Relaxed structures from a DFT study of C on As's site at the coherent twin boundary on (111) in InAs (F-43m)

They can include metastable forms and reference structures, such as a clean host or a free molecule. Learned potentials proposed many of the starting structures, and made any amorphous part.

A guest at one site (As119CIn120, charge -1), relaxed in r2SCAN:
240
Lattice="12.9594 -7.4821 0 0 14.9643 0 0 0 35.287" pbc="T T T"
In 12.958 -7.48 -0.002
In 6.479 -3.74 -0.002
In 10.798 -3.739 -0.003
In 4.318 0.001 -0.003
In 8.638 0.002 0.002
In 12.958 0.003 -0.002
In 2.158 3.743 -0.003
In 6.477 3.742 -0.002
In 10.797 3.743 -0.003
In 4.318 7.484 0.002
In 8.638 7.484 -0.003
In 2.159 11.225 -0.003
As 12.958 -7.481 2.645
As 6.479 -3.74 2.645
As 10.798 -3.739 2.644
As 4.318 0.001 2.644
As 12.958 0.002 2.645
As 2.158 3.743 2.644
As 6.477 3.742 2.645
As 10.797 3.742 2.644
As 8.638 7.483 2.644
As 2.159 11.225 2.644
As 8.638 0.001 2.651
As 4.318 7.483 2.651
In 8.64 -4.987 3.534
In 12.958 -4.986 3.533
In 2.159 -1.246 3.533
In 6.476 -1.247 3.537
In 10.8 -1.247 3.537
In 4.317 2.495 3.534
In 8.638 2.498 3.537
In 2.156 6.236 3.537
In 6.48 6.235 3.537
In 10.798 6.236 3.533
In -0.001 9.979 3.534
In 4.319 9.98 3.537
As 8.642 -4.989 6.177
As 10.803 -1.25 6.182
As 2.157 -1.245 6.177
As 6.474 -1.249 6.182
As -0.001 2.492 6.177
As 4.317 2.493 6.177
As 8.64 2.5 6.182
As 2.155 6.232 6.182
As 6.485 6.233 6.182
As 10.801 6.237 6.177
As -0.001 9.98 6.177
As 4.318 9.982 6.182
In 10.802 -6.236 7.078
In 4.311 -2.488 7.09
In 8.638 -2.494 7.07
In 2.157 1.246 7.078
In 6.48 1.249 7.07
In 10.8 1.247 7.07
In 0 4.978 7.089
In 4.321 4.988 7.07
In 8.648 4.994 7.09
In 2.159 8.729 7.07
In 6.48 8.731 7.07
In 0 12.474 7.078
As 10.803 -6.237 9.729
As 4.297 -2.481 9.745
As 8.637 -2.496 9.72
As 2.159 1.245 9.729
As 10.803 1.243 9.72
As 6.482 1.25 9.72
As 0.001 4.96 9.745
As 4.325 4.986 9.72
As 8.665 5.001 9.746
As 2.158 8.726 9.72
As 6.48 8.732 9.719
As 0.001 12.472 9.729
In 8.642 -4.99 10.614
In 10.801 -1.253 10.606
In 6.477 -1.246 10.606
In 4.319 2.492 10.613
In 8.644 2.496 10.606
In 2.16 6.23 10.606
In 6.485 6.236 10.606
In 0.001 9.976 10.614
In 4.317 9.978 10.606
In 2.134 -1.232 10.664
In 0.001 2.463 10.664
In 10.828 6.25 10.664
As 8.658 -4.998 13.249
As 10.802 -1.251 13.245
As 6.479 -1.248 13.245
As 4.307 2.484 13.249
As 8.645 2.495 13.245
As 2.161 6.231 13.245
As 6.485 6.234 13.245
As 0.003 9.993 13.249
As 4.321 9.977 13.245
As 2.095 -1.209 13.31
As 0.003 2.415 13.309
As 10.869 6.273 13.31
In 6.495 -3.75 14.113
In 10.829 -3.747 14.133
In 4.305 -0.022 14.133
In 8.641 -0.002 14.125
In 2.136 3.736 14.133
In 6.47 3.732 14.113
In 10.793 3.765 14.134
In 0.002 7.495 14.113
In 4.322 7.48 14.126
In 8.658 7.46 14.134
In 2.172 11.246 14.133
In 0.002 -0.002 14.519
As 10.836 -3.837 16.77
As 6.49 -3.748 16.756
C 0.002 -0.001 16.753
As 4.224 0.015 16.769
As 8.643 -0.001 16.769
As 2.128 3.646 16.769
As 6.473 3.734 16.756
As 10.865 3.817 16.77
As 0.003 7.49 16.756
As 4.322 7.481 16.769
As 8.741 7.498 16.771
As 2.098 11.3 16.769
In 11.134 -6.428 17.492
In 1.831 1.054 17.49
In 0.001 12.853 17.492
In 4.314 -2.491 17.599
In 8.684 -2.531 17.615
In 6.43 1.226 17.615
In 10.812 1.3 17.615
In 0.002 4.976 17.6
In 4.279 4.951 17.615
In 8.649 4.991 17.599
In 6.534 8.708 17.615
In 2.152 8.783 17.615
As 10.838 -6.258 20.174
As 2.124 1.225 20.172
As 0.002 12.512 20.173
As 4.31 -2.489 20.258
As 8.65 -2.499 20.264
As 6.474 1.24 20.264
As 10.8 1.256 20.264
As 0.002 4.974 20.258
As 4.313 4.983 20.264
As 8.652 4.993 20.258
As 2.162 8.737 20.264
As 6.489 8.723 20.264
In 8.683 -5.014 21.088
In 6.477 -1.259 21.132
In 2.138 -1.234 21.131
In 10.812 -1.246 21.131
In 0.001 2.466 21.132
In 4.278 2.468 21.087
In 8.634 2.502 21.132
In 2.15 6.235 21.131
In 6.485 6.224 21.132
In 10.824 6.247 21.132
In 0.001 10.025 21.087
In 4.328 9.984 21.132
As 8.655 -4.997 23.754
As 6.481 -1.25 23.784
As 2.159 -1.247 23.784
As 10.802 -1.245 23.784
As 0.001 2.492 23.785
As 4.306 2.485 23.753
As 8.637 2.494 23.785
As 2.159 6.237 23.784
As 6.479 6.232 23.785
As 10.801 6.235 23.785
As 0 9.992 23.753
As 4.323 9.976 23.785
In 6.494 -3.75 24.655
In 10.8 -3.743 24.665
In 0 -0.001 24.673
In 4.318 0 24.665
In 8.639 -0.001 24.666
In 2.16 3.739 24.665
In 6.466 3.732 24.655
In 10.801 3.742 24.665
In 0 7.497 24.655
In 4.32 7.482 24.667
In 8.641 7.482 24.665
In 2.159 11.224 24.665
As 6.485 -3.743 27.321
As 10.798 -3.74 27.328
As -0.001 0.001 27.335
As 4.32 0.001 27.328
As 8.639 0.001 27.328
As 2.16 3.742 27.328
As 6.473 3.739 27.321
As 10.799 3.741 27.328
As -0.001 7.489 27.321
As 4.319 7.483 27.329
As 8.638 7.483 27.329
As 2.16 11.224 27.328
In 8.641 -4.988 28.214
In 2.16 -1.247 28.212
In 6.48 -1.249 28.207
In 10.801 -1.244 28.207
In 0 2.497 28.212
In 4.318 2.494 28.214
In 8.636 2.496 28.207
In 2.157 6.238 28.207
In 6.478 6.233 28.207
In 10.798 6.235 28.212
In 0 9.979 28.214
In 4.322 9.978 28.207
As 8.638 -4.987 30.864
As 12.958 -4.986 30.862
As 2.159 -1.246 30.863
As 6.478 -1.247 30.859
As 10.799 -1.245 30.859
As 4.318 2.495 30.864
As 8.637 2.496 30.859
As 12.958 2.495 30.864
As 2.157 6.237 30.859
As 6.478 6.235 30.859
As 10.797 6.236 30.863
As 4.319 9.978 30.859
In 10.799 -6.234 31.748
In 4.319 -2.493 31.747
In 8.639 -2.491 31.747
In 12.958 -2.491 31.747
In 2.158 1.248 31.748
In 6.479 1.247 31.747
In 10.797 1.249 31.747
In 4.317 4.991 31.746
In 8.637 4.989 31.747
In 12.958 4.99 31.748
In 2.16 8.731 31.747
In 6.478 8.729 31.747
As 10.798 -6.233 34.397
As 4.319 -2.493 34.396
As 8.638 -2.491 34.397
As 12.957 -2.491 34.396
As 2.158 1.249 34.397
As 6.478 1.248 34.397
As 10.796 1.248 34.397
As 4.318 4.991 34.397
As 8.637 4.989 34.396
As 12.957 4.99 34.397
As 2.159 8.73 34.397
As 6.477 8.73 34.397
